Relaxed structures: Fm-3m ThN(111) on Fm-3m HoTe(100)

5 cells of ThN(111) on 3 of HoTe(100), with [1-21] along [001]; the film is strained by +0.1% and −3.7% in the plane and +2.0% along its normal. The learned potential PET-MAD placed the film on the substrate, for up to three pairs of terminations. DFT then relaxed up to 6 Å on each side of the interface, with the rest of the substrate held and the rest of the film rigid, and the same atoms of each slab alone.

The interface (12 Ho, 20 N, 12 Te and 20 Th atoms), relaxed in r2SCAN+rVV10:
64
Lattice="4.3053 4.3053 0 -8.6106 4.3053 0 0 0 36" pbc="T T F"
Te -4.296 4.272 6.558
Te 0.009 4.272 6.558
Te -4.296 8.578 6.558
Ho -2.144 2.12 7.248
Ho -6.449 6.425 7.248
Ho -2.144 6.425 7.248
Ho -4.297 4.268 9.664
Ho 0.009 4.268 9.664
Ho -4.297 8.573 9.664
Te -2.144 2.118 10.207
Te -6.449 6.424 10.207
Te -2.144 6.424 10.207
Te -4.276 4.289 13.023
Te -0.002 4.271 12.967
Te -4.294 8.565 12.965
Ho -2.138 2.102 13.234
Ho -6.462 6.428 13.234
Ho -2.123 6.444 13.331
Te -2.28 2.122 16.178
Te -6.438 6.282 16.177
Te -2.019 6.548 16.33
Ho -4.08 4.48 17.017
Ho 0.208 3.793 17.762
Ho 3.844 4.458 17.762
N -0.8 2.202 19.082
N 2.252 3.456 19.084
N -3.946 4.614 19.151
N -7.551 3.935 19.373
N -0.321 5.314 19.372
Th -5.421 3.136 20.241
Th -1.894 4.023 20.444
Th -4.532 6.662 20.446
Th 0.806 1.597 20.615
Th 1.649 5.06 20.616
N -2.475 6.083 21.851
N -3.454 2.745 21.953
N 0.122 3.605 22.007
N 3.661 4.369 22.012
N -5.815 5.105 21.958
Th -7.334 3.795 23.532
Th -3.898 4.652 23.502
Th -0.455 5.524 23.533
Th -1.29 2.087 23.566
Th 2.141 2.963 23.565
N 0.695 1.495 25.042
N -5.333 3.217 25.042
N -1.888 4.078 25.042
N 1.556 4.939 25.042
N -4.472 6.661 25.042
Th -3.332 2.633 26.549
Th 0.112 3.494 26.549
Th 3.556 4.355 26.549
Th -5.916 5.216 26.549
Th -2.471 6.077 26.549
N -1.332 2.049 28.048
N 2.112 2.91 28.048
N -7.36 3.771 28.048
N -3.916 4.632 28.048
N -0.471 5.493 28.048
Th 0.692 1.488 29.451
Th -5.336 3.21 29.451
Th -1.892 4.071 29.451
Th 1.553 4.932 29.451
Th -4.475 6.655 29.451

The strained slab of Fm-3m ThN(111) alone (20 N and 20 Th atoms), relaxed in r2SCAN+rVV10:
40
Lattice="4.3053 4.3053 0 -8.6106 4.3053 0 0 0 23.04" pbc="T T F"
N -1.302 2.098 6.531
N 2.143 2.959 6.531
N -7.329 3.82 6.531
N -3.885 4.681 6.531
N -0.44 5.542 6.531
Th 0.675 1.491 7.297
Th -5.353 3.213 7.297
Th -1.908 4.074 7.297
Th 1.536 4.935 7.297
Th -4.492 6.657 7.297
N -3.282 2.696 9.229
N 0.162 3.557 9.229
N 3.607 4.418 9.229
N -5.865 5.279 9.229
N -2.421 6.141 9.229
Th -1.297 2.1 10.551
Th 2.147 2.961 10.551
Th -7.325 3.822 10.551
Th -3.88 4.683 10.551
Th -0.436 5.544 10.551
N 0.703 1.517 12.068
N -5.325 3.239 12.068
N -1.88 4.1 12.068
N 1.564 4.961 12.068
N -4.464 6.683 12.068
Th -3.324 2.655 13.574
Th 0.12 3.516 13.574
Th 3.564 4.377 13.574
Th -5.908 5.238 13.574
Th -2.463 6.099 13.574
N -1.324 2.071 15.074
N 2.12 2.932 15.074
N -7.352 3.793 15.074
N -3.908 4.654 15.074
N -0.463 5.515 15.074
Th 0.7 1.51 16.477
Th -5.328 3.232 16.477
Th -1.884 4.093 16.477
Th 1.561 4.954 16.477
Th -4.467 6.676 16.477

The interface (12 Ho, 20 N, 12 Te and 20 Th atoms), relaxed in r2SCAN+rVV10:
64
Lattice="4.3053 4.3053 0 -8.6106 4.3053 0 0 0 35.84" pbc="T T F"
Te -4.296 4.272 6.612
Te 0.009 4.272 6.612
Te -4.296 8.578 6.612
Ho -2.144 2.12 7.302
Ho -6.449 6.425 7.302
Ho -2.144 6.425 7.302
Ho -4.297 4.268 9.719
Ho 0.009 4.268 9.719
Ho -4.297 8.573 9.719
Te -2.144 2.118 10.261
Te -6.449 6.424 10.261
Te -2.144 6.424 10.261
Te -4.296 4.284 12.908
Te 0.002 4.266 12.91
Te -4.293 8.58 12.903
Ho -2.153 2.123 13.54
Ho -6.452 6.435 13.49
Ho -2.134 6.422 13.504
Ho -4.29 4.189 15.929
Ho 0.052 4.341 15.945
Ho 4.242 4.286 15.921
Te -6.477 6.354 16.514
Te -2.244 6.402 16.535
Te -2.043 2.215 16.617
Th 0.241 1.881 19.225
Th -2.327 4.46 19.222
Th -5.83 3.667 19.309
Th -4.851 6.969 19.277
Th 1.119 5.323 19.383
N -3.775 3.081 20.74
N 3.177 4.739 20.737
N -0.32 3.894 20.756
N -6.369 5.635 20.789
N -2.903 6.45 20.78
Th -1.763 2.45 22.273
Th 1.683 3.31 22.272
Th -7.791 4.177 22.276
Th -4.342 5.034 22.278
Th -0.909 5.899 22.273
N 0.241 1.875 23.826
N -5.78 3.591 23.839
N -2.34 4.452 23.825
N 1.106 5.317 23.845
N -4.924 7.038 23.835
Th -3.786 3.012 25.328
Th -0.342 3.873 25.328
Th 3.103 4.734 25.328
Th -6.369 5.595 25.328
Th -2.925 6.457 25.328
N -1.791 2.422 26.616
N 1.653 3.283 26.616
N -7.819 4.144 26.616
N -4.374 5.005 26.616
N -0.93 5.866 26.616
Th 0.254 1.885 28.498
Th -5.773 3.607 28.498
Th -2.329 4.469 28.498
Th 1.115 5.33 28.498
Th -4.912 7.052 28.498
N -3.794 3.006 29.319
N -0.35 3.867 29.319
N 3.094 4.728 29.319
N -6.378 5.589 29.319
N -2.933 6.45 29.319

The strained slab of Fm-3m ThN(111) alone (20 N and 20 Th atoms), relaxed in r2SCAN+rVV10:
40
Lattice="4.3053 4.3053 0 -8.6106 4.3053 0 0 0 23.04" pbc="T T F"
Th 0.226 1.872 6.507
Th -5.802 3.594 6.507
Th -2.357 4.455 6.507
Th 1.087 5.316 6.507
Th -4.941 7.038 6.507
N -3.773 3.046 7.93
N -0.328 3.907 7.93
N 3.116 4.768 7.93
N -6.356 5.629 7.93
N -2.912 6.49 7.93
Th -1.774 2.462 9.447
Th 1.671 3.323 9.447
Th -7.801 4.184 9.447
Th -4.356 5.045 9.447
Th -0.912 5.906 9.447
N 0.233 1.882 10.991
N -5.794 3.604 10.991
N -2.35 4.465 10.991
N 1.094 5.326 10.991
N -4.933 7.048 10.99
Th -3.798 3.02 12.489
Th -0.354 3.881 12.489
Th 3.091 4.742 12.489
Th -6.381 5.603 12.489
Th -2.937 6.464 12.489
N -1.803 2.429 13.777
N 1.641 3.29 13.777
N -7.83 4.151 13.777
N -4.386 5.012 13.777
N -0.942 5.873 13.777
Th 0.242 1.893 15.658
Th -5.785 3.615 15.658
Th -2.341 4.476 15.658
Th 1.103 5.337 15.658
Th -4.924 7.059 15.658
N -3.806 3.013 16.479
N -0.362 3.875 16.479
N 3.082 4.736 16.479
N -6.389 5.597 16.479
N -2.945 6.458 16.479
